Relaxed surfaces of Ta4C3N (Pm-3m)

Miller indices refer to the conventional cell with roughly a = 4.5 Å. A slab's termination, or an adsorbate's site, needn't be the most stable one. Unless it was free, the lattice is the bulk crystal's, which may come from another functional.

A (110) slab (12 C, 4 N and 16 Ta atoms), relaxed in r2SCAN:
32
Lattice="4.4455 0 0 0 6.2869 0 0 0 27.4737" pbc="T T F"
C 0 4.76 7.473
Ta 2.223 4.741 7.753
C 2.223 3.119 8.946
N 2.223 0.004 9.029
Ta 0 3.198 9.092
Ta 0 6.22 9.098
Ta 2.223 1.553 10.441
C 0 1.578 10.593
C 0 4.708 10.581
Ta 2.223 4.721 10.672
Ta 0 0.024 12.168
C 2.223 0.029 12.169
Ta 0 3.148 12.176
N 2.223 3.085 12.163
C 0 1.584 13.728
C 0 4.728 13.745
Ta 2.223 4.682 13.716
Ta 2.223 1.539 13.757
Ta 0 0.004 15.298
Ta 0 3.167 15.306
C 2.223 3.172 15.305
N 2.223 6.228 15.31
Ta 2.223 1.577 16.801
C 0 1.564 16.893
C 0 4.722 16.881
Ta 2.223 4.696 17.033
Ta 0 0.054 18.382
Ta 0 3.077 18.376
N 2.223 3.147 18.444
C 2.223 6.262 18.527
Ta 2.223 1.597 19.721
C 0 1.617 20

A (310) slab (24 C, 8 N and 32 Ta atoms), relaxed in r2SCAN with the first 24 atoms held:
64
Lattice="4.4455 0 0 0 14.0578 0 0 0 25.4434" pbc="T T F"
Ta 0 4.217 10.964
N 2.223 4.217 10.964
Ta 0 11.246 10.964
C 2.223 11.246 10.964
C 0 2.109 11.667
Ta 2.223 2.109 11.667
C 0 9.138 11.667
Ta 2.223 9.138 11.667
Ta 0 0 12.37
N 2.223 0 12.37
Ta 0 7.029 12.37
C 2.223 7.029 12.37
C 0 4.92 13.073
Ta 2.223 4.92 13.073
C 0 11.949 13.073
Ta 2.223 11.949 13.073
Ta 0 2.812 13.776
C 2.223 2.812 13.776
Ta 0 9.84 13.776
N 2.223 9.84 13.776
C 0 0.703 14.479
Ta 2.223 0.703 14.479
C 0 7.732 14.479
Ta 2.223 7.732 14.479
C 0 0.573 7.389
C 0 7.669 7.418
Ta 2.223 0.487 7.655
Ta 2.223 7.584 7.677
C 2.223 5.602 8.048
N 2.223 12.604 8.094
Ta 0 5.657 8.31
Ta 0 12.674 8.339
C 0 3.549 8.751
C 0 10.568 8.755
Ta 2.223 3.667 8.981
Ta 2.223 10.689 8.965
Ta 0 1.565 9.448
Ta 0 8.586 9.434
C 2.223 1.431 9.501
N 2.223 8.459 9.554
Ta 2.223 6.314 10.295
C 0 6.374 10.269
C 0 13.403 10.276
Ta 2.223 13.361 10.285
Ta 0 5.617 15.13
N 2.223 5.558 15.143
Ta 0 12.635 15.116
C 2.223 12.591 15.166
C 0 3.49 15.926
C 0 10.524 15.933
Ta 2.223 3.293 16.009
Ta 2.223 10.369 16.007
Ta 0 1.276 16.46
Ta 0 8.301 16.484
N 2.223 1.371 16.643
C 2.223 8.408 16.737
Ta 2.223 6.291 17.075
Ta 2.223 13.354 17.087
C 0 6.328 17.351
C 0 13.396 17.422
Ta 0 4.373 17.813
Ta 0 11.413 17.784
N 2.223 11.373 17.937
C 2.223 4.276 18.021
